Relaxed crystal structures

NaBa4B3N6 (Im-3m), relaxed in PBE:
{"group": "Im-3m", "cell": {"a": 7.949}, "sites": [["Na", "2a", 0, 0, 0], ["Ba", "8c", 0.25, 0.25, 0.25], ["B", "6b", 0, 0.5, 0.5], ["N", "12e", 0.3294, 0, 0]]}

NaSr4B3N6 (Im-3m), relaxed in PBE:
{"group": "Im-3m", "cell": {"a": 7.583}, "sites": [["Na", "2a", 0, 0, 0], ["Sr", "8c", 0.25, 0.25, 0.25], ["B", "6b", 0, 0.5, 0.5], ["N", "12e", 0.3222, 0, 0]]}

LiMg4B3N6 (Im-3m), relaxed in PBE:
{"group": "Im-3m", "cell": {"a": 6.675}, "sites": [["Li", "2a", 0, 0, 0], ["Mg", "8c", 0.25, 0.25, 0.25], ["B", "6b", 0, 0.5, 0.5], ["N", "12e", 0.3018, 0, 0]]}

LiEu4B3N6 (Im-3m), relaxed in PBE:
{"group": "Im-3m", "cell": {"a": 7.332}, "sites": [["Li", "2a", 0, 0, 0], ["Eu", "8c", 0.25, 0.25, 0.25], ["B", "6b", 0, 0.5, 0.5], ["N", "12e", 0.3153, 0, 0]]}

Na4LiB3O6 (Im-3m), relaxed in PBE:
{"group": "Im-3m", "cell": {"a": 7.228}, "sites": [["Li", "2a", 0, 0, 0], ["Na", "8c", 0.25, 0.25, 0.25], ["B", "6b", 0, 0.5, 0.5], ["O", "12e", 0.3215, 0, 0]]}

Na4AuB3O6 (Im-3m), relaxed in PBE:
{"group": "Im-3m", "cell": {"a": 8.103}, "sites": [["Au", "2a", 0, 0, 0], ["Na", "8c", 0.25, 0.25, 0.25], ["B", "6b", 0, 0.5, 0.5], ["O", "12e", 0.3435, 0, 0]]}

LiLa4B3N6 (Im-3m), relaxed in PBE:
{"group": "Im-3m", "cell": {"a": 7.396}, "sites": [["Li", "2a", 0, 0, 0], ["La", "8c", 0.25, 0.25, 0.25], ["B", "6b", 0, 0.5, 0.5], ["N", "12e", 0.3151, 0, 0]]}
